Relaxed structures from a DFT study of Mg on Hf's site next to Si on Hf's site in HfO2 (Pca21)

They can include metastable forms and reference structures, such as a clean host or a free molecule. Learned potentials proposed many of the starting structures, and made any amorphous part.

A periodic cell (Hf46MgO96Si, charge -2), relaxed in HSE06:
144
Lattice="-5.245 -10.0681 5.0615 -5.245 5.0341 -10.1229 5.245 -5.0341 -10.1229" pbc="T T T"
Hf -0.179 -1.106 -17.746
O -1.408 -4.827 -16.444
O -1.388 0.207 -16.414
O -0.697 -2.155 -15.892
Hf -2.462 -6.2 -15.194
Hf 0.173 -3.847 -15.168
Hf -2.452 -1.184 -15.171
Mg -5.058 -8.681 -14.924
O -3.707 -5.06 -14.063
O -1.15 -4.857 -13.9
O -3.835 -0.181 -13.901
O -1.214 0.165 -13.873
O -1.932 -7.198 -13.369
O -4.555 -2.835 -13.359
O -1.927 -2.203 -13.377
O 0.693 -2.863 -13.342
O -4.599 -7.649 -12.947
Hf -2.811 -3.894 -12.684
Hf -2.838 -8.823 -12.586
Hf -0.174 -6.212 -12.638
Hf 2.456 -3.854 -12.603
Hf -0.173 -1.195 -12.608
Hf -2.816 1.178 -12.607
Si -5.547 -6.512 -12.143
O -4.239 -5.423 -11.536
O -1.412 -9.871 -11.402
O 1.133 -5.188 -11.357
O 3.719 -4.966 -11.446
O -1.498 -4.894 -11.379
O -4.048 -0.225 -11.361
O -1.434 0.155 -11.364
O -4.028 -10.29 -11.347
O -5.97 -2.233 -10.854
O -0.715 -7.229 -10.837
O -3.356 -2.96 -10.833
O 1.92 -2.85 -10.765
O -0.74 -2.198 -10.832
O -3.318 2.136 -10.785
O -3.281 -7.991 -10.663
O -5.93 -7.232 -10.679
Hf -5.108 -3.934 -10.173
Hf -2.434 -11.246 -10.118
Hf 0.178 -8.917 -10.117
Hf -2.444 -6.258 -10.09
Hf 2.789 -6.183 -10.095
Hf 0.176 -3.848 -10.08
Hf -2.487 -1.215 -10.11
Hf -5.079 1.175 -10.095
Hf -5.052 -8.984 -10.048
O -1.212 -9.891 -8.857
O -3.853 -5.242 -8.913
O -6.482 -4.857 -8.881
O -1.246 0.184 -8.859
O -3.836 -10.287 -8.821
O 1.398 -5.212 -8.829
O -1.211 -4.858 -8.84
O 3.983 -4.772 -8.836
O -3.839 -0.2 -8.833
O -6.446 0.172 -8.844
O -1.928 -12.254 -8.32
O 0.706 -7.879 -8.334
O -7.194 -7.206 -8.268
O -1.916 -7.195 -8.262
O 3.346 -7.193 -8.304
O -4.542 -2.881 -8.34
O 0.775 -2.832 -8.285
O -7.168 -2.173 -8.281
O -1.897 -2.201 -8.322
O -4.538 2.206 -8.305
O -4.566 -7.926 -8.24
Hf -2.798 -8.9 -7.566
Hf 2.448 -8.887 -7.589
Hf -5.452 -6.217 -7.578
Hf -0.151 -6.208 -7.554
Hf -2.809 -3.877 -7.603
Hf 2.49 -3.84 -7.574
Hf -5.414 -1.199 -7.578
Hf -0.176 -1.154 -7.589
Hf -2.806 1.187 -7.582
Hf -0.196 -11.281 -7.526
Hf -8.112 -3.837 -7.491
O 1.205 -10.229 -6.377
O -4.027 -5.229 -6.354
O -4.038 -10.252 -6.301
O -1.417 -9.876 -6.349
O -9.209 -5.307 -6.332
O 1.237 -5.178 -6.321
O -6.633 -4.824 -6.325
O -1.406 -4.83 -6.317
O -4.036 -0.182 -6.312
O -1.409 0.19 -6.332
O -0.745 -12.214 -5.76
O -3.333 -7.894 -5.758
O 1.9 -7.839 -5.833
O -5.979 -7.195 -5.764
O -3.324 -2.857 -5.806
O -8.592 -2.827 -5.753
O -5.927 -2.165 -5.775
O -0.69 -2.163 -5.78
O -3.312 2.161 -5.757
O -0.694 -7.181 -5.748
O 1.94 -2.866 -5.725
Hf -5.092 -8.89 -5.051
Hf -5.077 -3.862 -5.065
Hf -2.345 -11.209 -4.985
Hf 0.17 -8.917 -5.021
Hf -2.445 -6.21 -5.05
Hf -7.759 -6.143 -5.038
Hf 0.172 -3.839 -5.029
Hf -2.445 -1.172 -5.038
O -1.353 -9.683 -3.884
O -3.886 -10.281 -3.771
O -3.844 -5.207 -3.813
O -6.465 -4.838 -3.807
O -1.213 -4.839 -3.788
O -3.809 -0.187 -3.767
O -1.206 0.195 -3.803
O -9.103 -5.091 -3.733
O -4.543 -2.859 -3.257
O -1.909 -2.2 -3.276
O -4.55 -7.904 -3.248
O -7.185 -7.187 -3.223
O -1.968 -7.146 -3.2
O 0.695 -2.856 -3.211
O -1.735 -12.077 -2.97
Hf -2.78 -8.923 -2.558
Hf -5.432 -6.198 -2.549
Hf -0.195 -6.213 -2.521
Hf -2.792 -3.855 -2.521
Hf -0.179 -1.131 -2.455
O -1.374 -10.084 -1.35
O -4.036 -5.237 -1.277
O -4.036 -10.259 -1.25
O -1.42 -4.862 -1.244
O -3.294 -7.94 -0.7
O -5.94 -7.196 -0.727
O -3.34 -2.844 -0.738
O -0.714 -2.197 -0.688
Hf -5.079 -8.887 0.007
Hf -2.459 -6.236 0.021
Hf -2.527 -11.227 0.061
O -3.817 -5.202 1.241
O -3.867 -10.234 1.281
O -4.543 -7.875 1.791

A periodic cell (Hf46MgO96Si, charge -3, net moment 1 μB), relaxed in HSE06:
144
Lattice="-5.245 -10.0681 5.0615 -5.245 5.0341 -10.1229 5.245 -5.0341 -10.1229" pbc="T T T"
Hf -0.171 -1.136 -17.758
O -1.408 0.172 -16.455
O -1.392 -4.84 -16.439
O -0.695 -2.168 -15.891
Hf -2.461 -6.235 -15.184
Hf 0.174 -3.85 -15.169
Hf -2.448 -1.189 -15.177
Mg -4.983 -8.869 -15.052
O -3.819 -5.213 -13.915
O -1.201 -4.835 -13.9
O -3.832 -0.182 -13.918
O -1.214 0.205 -13.926
O -1.904 -7.204 -13.366
O -1.923 -2.173 -13.376
O -4.52 -7.865 -13.267
O 0.708 -2.866 -13.334
O -4.52 -2.842 -13.344
Hf -2.832 -8.888 -12.674
Hf -5.403 -6.185 -12.658
Hf 2.475 -3.885 -12.665
Hf -0.167 -1.146 -12.656
Hf -0.179 -6.201 -12.636
Hf -2.797 -3.855 -12.648
Hf -2.81 1.178 -12.64
O 3.749 -4.962 -11.475
O -4.037 -10.259 -11.387
O -1.415 -9.866 -11.407
O -4.05 -5.225 -11.38
O 1.161 -5.177 -11.379
O -1.443 -4.855 -11.364
O -4.07 -0.193 -11.385
O -1.483 0.146 -11.397
O -5.98 -7.214 -10.87
O -3.309 -7.909 -10.816
O -0.703 -7.198 -10.819
O -3.327 -2.873 -10.829
O -5.947 -2.172 -10.824
O -0.677 -2.17 -10.833
O -3.33 2.141 -10.81
O 2.02 -2.945 -10.708
Hf -2.45 -11.23 -10.133
Hf -5.065 -8.879 -10.125
Hf 0.165 -8.902 -10.12
Hf -2.46 -6.231 -10.089
Hf 2.805 -6.186 -10.12
Hf -5.094 -3.868 -10.109
Hf 0.143 -3.856 -10.081
Hf -2.475 -1.175 -10.121
Hf -5.092 1.166 -10.111
O -3.833 -10.264 -8.883
O -1.216 -9.923 -8.908
O -3.826 -5.201 -8.853
O -6.45 -4.867 -8.85
O 3.995 -4.856 -8.876
O -3.859 -0.208 -8.852
O -1.281 0.208 -8.877
O 1.384 -5.261 -8.846
O -1.214 -4.856 -8.839
O -6.468 0.179 -8.848
O -4.529 -7.852 -8.364
O -1.927 -12.242 -8.298
O 0.702 -7.905 -8.306
O -7.173 -7.208 -8.301
O -1.918 -7.209 -8.277
O 3.337 -7.227 -8.311
O -4.539 -2.861 -8.303
O 0.697 -2.9 -8.271
O -7.155 -2.182 -8.305
O -1.905 -2.178 -8.327
O -4.552 2.159 -8.299
Hf 2.452 -8.902 -7.579
Hf -5.418 -6.218 -7.574
Hf -0.18 -6.235 -7.562
Hf -2.789 -3.852 -7.583
Hf 2.449 -3.924 -7.601
Hf -5.422 -1.174 -7.583
Hf -0.147 -1.143 -7.632
Hf -2.802 1.181 -7.597
Hf -0.209 -11.215 -7.543
Hf -2.793 -8.939 -7.523
Hf -8.094 -3.847 -7.527
O -4.183 -10.086 -6.444
O -1.219 -9.676 -6.449
O -1.388 0.194 -6.353
O 1.261 -10.294 -6.311
O -9.224 -5.288 -6.344
O -4.027 -5.214 -6.324
O 1.226 -5.222 -6.325
O -6.631 -4.822 -6.323
O -1.407 -4.825 -6.317
O -4.022 -0.185 -6.324
O -3.316 -7.864 -5.768
O 1.917 -7.898 -5.787
O -5.971 -7.211 -5.796
O -8.554 -2.851 -5.784
O -3.323 -2.851 -5.787
O 1.933 -2.87 -5.786
O -5.927 -2.157 -5.769
O -0.692 -2.162 -5.779
O -3.317 2.158 -5.761
O -0.758 -12.259 -5.743
O -0.665 -7.134 -5.706
Hf 0.137 -8.926 -5.063
Hf -7.73 -6.183 -5.074
Hf -5.075 -3.857 -5.058
Hf 0.178 -3.841 -5.054
Hf -2.426 -1.17 -5.07
Si -2.19 -11.877 -4.989
Hf -5.071 -8.914 -5.046
Hf -2.444 -6.202 -5.037
O -3.968 -10.221 -3.756
O -9.078 -5.252 -3.769
O -3.828 -5.186 -3.794
O -6.461 -4.845 -3.813
O -1.206 -4.83 -3.782
O -3.825 -0.197 -3.794
O -1.213 0.208 -3.825
O -1.16 -9.825 -3.731
O -1.923 -12.291 -3.372
O -4.519 -7.839 -3.27
O -1.913 -2.179 -3.281
O -7.171 -7.2 -3.235
O -1.928 -7.197 -3.235
O -4.545 -2.851 -3.241
O 0.701 -2.85 -3.246
Hf -2.797 -8.963 -2.603
Hf -5.424 -6.201 -2.537
Hf -0.187 -6.221 -2.53
Hf -2.788 -3.837 -2.519
Hf -0.162 -1.133 -2.494
O -4.015 -10.276 -1.253
O -4.044 -5.221 -1.262
O -1.437 -4.859 -1.251
O -1.431 -9.886 -1.244
O -3.324 -7.902 -0.743
O -5.951 -7.201 -0.733
O -3.341 -2.847 -0.729
O -0.713 -2.205 -0.722
Hf -2.461 -11.238 0.018
Hf -5.051 -8.878 -0.008
Hf -2.47 -6.234 0.011
O -3.849 -10.234 1.261
O -3.838 -5.213 1.269
O -4.542 -7.864 1.791

A periodic cell (Hf46MgO96Si, charge -2), relaxed in DD-r2SCAN (21.2% exact exchange):
144
Lattice="-5.2256 -10.0338 5.043 -5.2256 5.0169 -10.086 5.2256 -5.0169 -10.086" pbc="T T T"
Hf -0.175 -1.099 -17.689
O -1.394 -4.804 -16.389
O -1.374 0.215 -16.363
O -0.687 -2.138 -15.828
Hf -2.455 -6.178 -15.143
Hf 0.173 -3.834 -15.118
Hf -2.442 -1.176 -15.122
Mg -5.04 -8.684 -14.915
O -3.702 -5.051 -14.01
O -1.153 -4.833 -13.855
O -3.827 -0.185 -13.858
O -1.216 0.172 -13.831
O -1.927 -7.164 -13.313
O 0.688 -2.859 -13.286
O -4.541 -2.832 -13.303
O -1.923 -2.188 -13.322
O -4.583 -7.63 -12.891
Hf -2.827 -8.794 -12.552
Hf -0.169 -6.186 -12.599
Hf -2.799 -3.883 -12.642
Hf 2.453 -3.839 -12.563
Hf -0.17 -1.188 -12.568
Hf -2.801 1.173 -12.569
Si -5.518 -6.489 -12.099
O -4.207 -5.409 -11.494
O -1.397 -9.829 -11.368
O 3.722 -4.934 -11.404
O -4.004 -10.257 -11.315
O 1.144 -5.175 -11.322
O -1.478 -4.867 -11.342
O -4.022 -0.227 -11.327
O -1.417 0.163 -11.329
O -0.704 -7.193 -10.79
O -3.335 -2.955 -10.786
O -5.939 -2.214 -10.808
O -0.728 -2.18 -10.786
O 1.921 -2.847 -10.718
O -3.298 2.126 -10.743
O -3.26 -7.969 -10.619
O -5.9 -7.195 -10.634
Hf -2.424 -11.203 -10.089
Hf 0.178 -8.885 -10.087
Hf -2.437 -6.231 -10.061
Hf 2.782 -6.156 -10.065
Hf -5.088 -3.918 -10.141
Hf 0.175 -3.838 -10.052
Hf -2.475 -1.207 -10.079
Hf -5.06 1.171 -10.065
Hf -5.031 -8.952 -10.019
O -3.847 -5.229 -8.884
O -6.466 -4.83 -8.854
O -3.828 -10.256 -8.797
O -1.214 -9.848 -8.832
O 1.387 -5.198 -8.804
O -1.214 -4.834 -8.814
O 3.966 -4.751 -8.813
O -3.83 -0.203 -8.808
O -6.429 0.18 -8.818
O -1.246 0.19 -8.833
O -1.923 -12.202 -8.288
O 0.698 -7.859 -8.296
O 3.328 -7.159 -8.268
O -4.53 -2.876 -8.303
O -1.895 -2.184 -8.285
O -4.525 2.192 -8.27
O -4.553 -7.906 -8.204
O -7.17 -7.172 -8.233
O -1.915 -7.16 -8.226
O 0.766 -2.828 -8.25
O -7.146 -2.156 -8.246
Hf 2.442 -8.858 -7.567
Hf -5.428 -6.193 -7.556
Hf -2.796 -3.864 -7.58
Hf 2.485 -3.824 -7.555
Hf -5.393 -1.19 -7.555
Hf -0.173 -1.148 -7.567
Hf -2.793 1.182 -7.561
Hf -0.19 -11.237 -7.509
Hf -2.783 -8.871 -7.546
Hf -0.148 -6.184 -7.533
Hf -8.076 -3.826 -7.475
O 1.212 -10.201 -6.357
O -4.009 -10.224 -6.284
O -1.398 -9.835 -6.332
O -9.173 -5.286 -6.313
O -4.003 -5.216 -6.335
O 1.242 -5.164 -6.305
O -6.601 -4.804 -6.309
O -1.392 -4.807 -6.3
O -4.011 -0.185 -6.295
O -1.396 0.197 -6.315
O 1.901 -7.819 -5.805
O -3.304 -2.852 -5.778
O -0.68 -2.147 -5.753
O -0.733 -12.17 -5.742
O -3.312 -7.872 -5.732
O -5.947 -7.162 -5.735
O -0.683 -7.147 -5.72
O 1.941 -2.861 -5.699
O -8.551 -2.826 -5.73
O -5.898 -2.149 -5.748
O -3.293 2.149 -5.732
Hf -5.058 -3.848 -5.051
Hf -2.332 -11.17 -4.974
Hf -5.069 -8.862 -5.039
Hf 0.172 -8.888 -5.009
Hf -2.435 -6.186 -5.037
Hf -7.728 -6.121 -5.025
Hf 0.172 -3.828 -5.018
Hf -2.436 -1.164 -5.026
O -1.35 -9.644 -3.876
O -3.873 -10.25 -3.764
O -3.836 -5.194 -3.804
O -6.448 -4.812 -3.798
O -1.215 -4.815 -3.781
O -3.8 -0.189 -3.759
O -1.208 0.203 -3.794
O -9.074 -5.08 -3.729
O -1.906 -2.181 -3.257
O -4.537 -7.883 -3.23
O -7.162 -7.153 -3.205
O -1.965 -7.114 -3.183
O -4.529 -2.854 -3.239
O 0.689 -2.853 -3.194
O -1.728 -12.028 -2.951
Hf -2.766 -8.893 -2.552
Hf -5.409 -6.173 -2.546
Hf -0.191 -6.188 -2.518
Hf -2.779 -3.841 -2.516
Hf -0.176 -1.125 -2.455
O -1.355 -10.042 -1.352
O -4.012 -10.228 -1.252
O -4.011 -5.223 -1.278
O -1.404 -4.837 -1.246
O -3.273 -7.92 -0.691
O -5.909 -7.162 -0.72
O -3.32 -2.84 -0.729
O -0.704 -2.18 -0.681
Hf -5.059 -8.857 0
Hf -2.449 -6.21 0.015
Hf -2.515 -11.185 0.052
O -3.811 -5.191 1.232
O -3.859 -10.206 1.27
O -4.528 -7.855 1.786

A periodic cell (Hf46MgO96Si, charge -3, net moment 1 μB), relaxed in DD-r2SCAN (21.2% exact exchange):
144
Lattice="-5.2256 -10.0338 5.043 -5.2256 5.0169 -10.086 5.2256 -5.0169 -10.086" pbc="T T T"
Hf -0.169 -1.132 -17.696
O -1.38 -4.82 -16.382
O -1.394 0.176 -16.397
O -0.685 -2.155 -15.823
Hf -2.453 -6.216 -15.13
Hf 0.173 -3.841 -15.116
Hf -2.438 -1.184 -15.123
Mg -4.969 -8.845 -15.004
O -3.81 -5.203 -13.866
O -1.203 -4.816 -13.852
O -3.824 -0.188 -13.869
O -1.216 0.208 -13.876
O -1.902 -7.175 -13.307
O 0.7 -2.866 -13.274
O -4.507 -2.84 -13.284
O -1.921 -2.16 -13.317
O -4.512 -7.849 -13.212
Hf -2.82 -8.863 -12.633
Hf -5.382 -6.165 -12.616
Hf -0.176 -6.181 -12.592
Hf 2.468 -3.875 -12.62
Hf -2.785 -3.847 -12.603
Hf -0.164 -1.144 -12.612
Hf -2.797 1.17 -12.595
O -4.013 -10.232 -11.351
O -1.401 -9.828 -11.368
O 3.749 -4.935 -11.43
O -1.469 0.15 -11.356
O -4.026 -5.216 -11.341
O 1.168 -5.169 -11.339
O -1.427 -4.835 -11.325
O -4.045 -0.2 -11.346
O -3.291 -7.891 -10.771
O -5.952 -7.185 -10.823
O -0.694 -7.168 -10.77
O -3.308 -2.873 -10.779
O -5.919 -2.159 -10.774
O -0.669 -2.158 -10.783
O -3.311 2.125 -10.76
O 2.017 -2.944 -10.66
Hf -2.441 -11.191 -10.1
Hf -5.046 -8.853 -10.091
Hf 0.164 -8.875 -10.084
Hf -2.452 -6.21 -10.055
Hf 2.796 -6.163 -10.086
Hf -5.075 -3.858 -10.075
Hf -2.465 -1.171 -10.086
Hf -5.072 1.159 -10.076
Hf 0.143 -3.848 -10.048
O -3.827 -10.238 -8.856
O -1.221 -9.883 -8.876
O -3.819 -5.191 -8.823
O 1.373 -5.248 -8.816
O -6.434 -4.845 -8.819
O -1.216 -4.835 -8.81
O 3.975 -4.833 -8.846
O -3.851 -0.214 -8.823
O -6.451 0.182 -8.818
O -1.281 0.21 -8.846
O -1.925 -12.195 -8.259
O 0.695 -7.885 -8.266
O -4.516 -7.834 -8.327
O -7.151 -7.178 -8.262
O 3.319 -7.196 -8.271
O -4.528 -2.86 -8.263
O -7.135 -2.169 -8.265
O -1.904 -2.165 -8.285
O -4.541 2.143 -8.259
O -1.916 -7.179 -8.238
O 0.689 -2.899 -8.232
Hf 2.444 -8.875 -7.553
Hf 2.443 -3.912 -7.574
Hf -2.778 -3.843 -7.558
Hf -5.401 -1.17 -7.557
Hf -0.146 -1.142 -7.604
Hf -2.79 1.173 -7.571
Hf -0.207 -11.178 -7.516
Hf -2.781 -8.913 -7.5
Hf -5.396 -6.196 -7.549
Hf -0.177 -6.213 -7.536
Hf -8.062 -3.839 -7.502
O -4.159 -10.06 -6.422
O -1.206 -9.637 -6.428
O 1.264 -10.266 -6.291
O -9.181 -5.28 -6.326
O -4.003 -5.204 -6.303
O 1.23 -5.212 -6.304
O -6.598 -4.803 -6.303
O -1.394 -4.805 -6.297
O -3.999 -0.192 -6.303
O -1.375 0.197 -6.332
O 1.918 -7.879 -5.756
O -5.941 -7.182 -5.766
O -8.519 -2.854 -5.752
O -3.304 -2.851 -5.755
O 1.931 -2.868 -5.757
O -0.75 -12.213 -5.712
O -3.297 -7.846 -5.738
O -0.655 -7.104 -5.675
O -5.899 -2.145 -5.738
O -0.684 -2.149 -5.748
O -3.298 2.141 -5.73
Hf -7.7 -6.163 -5.057
Hf -2.418 -1.165 -5.053
Si -2.183 -11.84 -4.969
Hf -5.051 -8.89 -5.031
Hf 0.139 -8.896 -5.045
Hf -2.435 -6.181 -5.021
Hf -5.056 -3.848 -5.042
Hf 0.177 -3.832 -5.038
O -9.051 -5.24 -3.763
O -3.821 -5.177 -3.782
O -6.443 -4.825 -3.802
O -1.208 -4.809 -3.771
O -3.818 -0.203 -3.781
O -1.216 0.211 -3.813
O -3.955 -10.195 -3.746
O -1.16 -9.787 -3.721
O -1.923 -12.241 -3.354
O -1.911 -2.165 -3.258
O -4.508 -7.823 -3.248
O -7.149 -7.17 -3.213
O -1.926 -7.168 -3.214
O -4.534 -2.851 -3.22
O 0.694 -2.85 -3.225
Hf -2.785 -8.935 -2.597
Hf -5.402 -6.179 -2.53
Hf -0.185 -6.199 -2.523
Hf -2.776 -3.828 -2.511
Hf -0.16 -1.129 -2.488
O -3.993 -10.247 -1.252
O -4.02 -5.21 -1.259
O -1.417 -9.849 -1.243
O -1.423 -4.839 -1.249
O -3.306 -7.884 -0.731
O -5.922 -7.171 -0.721
O -3.322 -2.845 -0.717
O -0.704 -2.192 -0.71
Hf -2.452 -11.199 0.016
Hf -5.033 -8.851 -0.011
Hf -2.462 -6.212 0.009
O -3.842 -10.207 1.253
O -3.832 -5.203 1.263
O -4.53 -7.846 1.793

A periodic cell (Hf46MgO96Si, charge -2), relaxed in r2SCAN:
144
Lattice="-5.2462 -10.0603 5.0588 -5.2462 5.0301 -10.1176 5.2462 -5.0301 -10.1176" pbc="T T T"
Hf -0.178 -1.103 -17.746
O -1.405 -4.815 -16.437
O -1.383 0.216 -16.413
O -0.688 -2.145 -15.877
Hf -2.463 -6.194 -15.192
Hf 0.174 -3.844 -15.167
Hf -2.451 -1.179 -15.172
Mg -5.057 -8.711 -14.965
O -3.712 -5.065 -14.053
O -1.151 -4.844 -13.895
O -3.838 -0.187 -13.898
O -1.216 0.175 -13.871
O -1.935 -7.183 -13.356
O -1.933 -2.193 -13.364
O 0.689 -2.866 -13.326
O -4.561 -2.84 -13.342
O -4.6 -7.652 -12.939
Hf -2.809 -3.891 -12.682
Hf -2.839 -8.816 -12.592
Hf -0.169 -6.203 -12.64
Hf 2.462 -3.849 -12.604
Hf -0.171 -1.19 -12.609
Hf -2.814 1.177 -12.61
Si -5.541 -6.508 -12.141
O -4.225 -5.421 -11.53
O -1.407 -9.853 -11.402
O 1.144 -5.192 -11.355
O -1.487 -4.877 -11.375
O 3.733 -4.945 -11.436
O -4.043 -0.229 -11.359
O -1.428 0.165 -11.362
O -4.024 -10.288 -11.348
O -0.705 -7.213 -10.823
O -3.346 -2.96 -10.819
O -5.961 -2.221 -10.841
O -0.729 -2.187 -10.819
O -3.31 2.134 -10.776
O -3.275 -7.987 -10.654
O -5.923 -7.218 -10.667
O 1.93 -2.854 -10.749
Hf -5.107 -3.928 -10.176
Hf -2.433 -11.233 -10.123
Hf -5.051 -8.979 -10.053
Hf 0.179 -8.91 -10.121
Hf -2.445 -6.248 -10.094
Hf 2.792 -6.175 -10.098
Hf 0.176 -3.848 -10.085
Hf -2.485 -1.21 -10.112
Hf -5.079 1.174 -10.098
O -1.214 -9.873 -8.858
O -3.857 -5.243 -8.911
O -6.487 -4.84 -8.881
O -1.247 0.193 -8.858
O -3.839 -10.284 -8.823
O 1.397 -5.215 -8.829
O -1.213 -4.845 -8.839
O 3.986 -4.763 -8.84
O -3.84 -0.205 -8.833
O -6.449 0.182 -8.843
O -1.933 -12.235 -8.314
O 0.699 -7.879 -8.323
O -7.2 -7.191 -8.257
O -1.923 -7.18 -8.252
O 3.34 -7.18 -8.293
O -4.549 -2.883 -8.327
O 0.767 -2.836 -8.274
O -7.175 -2.162 -8.271
O -1.904 -2.19 -8.309
O -4.545 2.199 -8.295
O -4.571 -7.924 -8.231
Hf -2.796 -8.894 -7.572
Hf 2.451 -8.881 -7.592
Hf -5.45 -6.209 -7.583
Hf -0.149 -6.201 -7.558
Hf -2.807 -3.874 -7.606
Hf 2.493 -3.835 -7.582
Hf -5.414 -1.194 -7.581
Hf -0.175 -1.15 -7.593
Hf -2.805 1.186 -7.586
Hf -0.192 -11.267 -7.534
Hf -8.108 -3.834 -7.501
O 1.211 -10.228 -6.375
O -1.409 -9.858 -6.35
O -4.023 -5.231 -6.354
O -4.03 -10.252 -6.302
O -9.217 -5.297 -6.327
O 1.243 -5.178 -6.323
O -6.632 -4.815 -6.328
O -1.402 -4.817 -6.317
O -4.032 -0.187 -6.312
O -1.406 0.199 -6.332
O -0.735 -12.203 -5.762
O 1.91 -7.839 -5.823
O -5.969 -7.182 -5.754
O -3.315 -2.859 -5.796
O -8.584 -2.831 -5.75
O -5.919 -2.156 -5.766
O -0.681 -2.153 -5.77
O -3.324 -7.892 -5.75
O -0.683 -7.168 -5.737
O 1.95 -2.868 -5.716
O -3.304 2.155 -5.748
Hf -5.089 -8.884 -5.057
Hf -2.443 -6.202 -5.055
Hf -5.077 -3.859 -5.071
Hf -2.34 -11.2 -4.992
Hf 0.173 -8.913 -5.024
Hf -7.758 -6.136 -5.044
Hf 0.173 -3.837 -5.036
Hf -2.445 -1.168 -5.043
O -1.35 -9.669 -3.884
O -3.885 -10.279 -3.774
O -3.846 -5.209 -3.815
O -6.47 -4.824 -3.81
O -1.215 -4.826 -3.791
O -3.809 -0.191 -3.768
O -1.207 0.205 -3.803
O -9.106 -5.095 -3.74
O -1.915 -2.188 -3.266
O -4.556 -7.902 -3.241
O -7.192 -7.173 -3.215
O -1.973 -7.134 -3.193
O -4.549 -2.861 -3.25
O 0.689 -2.859 -3.203
O -1.738 -12.064 -2.967
Hf -2.779 -8.916 -2.563
Hf -5.431 -6.189 -2.558
Hf -0.192 -6.205 -2.528
Hf -2.79 -3.852 -2.527
Hf -0.176 -1.126 -2.463
O -1.366 -10.066 -1.355
O -4.032 -10.256 -1.254
O -4.031 -5.24 -1.28
O -1.415 -4.848 -1.247
O -3.284 -7.94 -0.693
O -5.931 -7.182 -0.723
O -3.331 -2.847 -0.732
O -0.705 -2.185 -0.681
Hf -5.079 -8.879 -0.003
Hf -2.458 -6.226 0.012
Hf -2.526 -11.214 0.052
O -3.821 -5.205 1.238
O -3.869 -10.234 1.278
O -4.549 -7.875 1.792
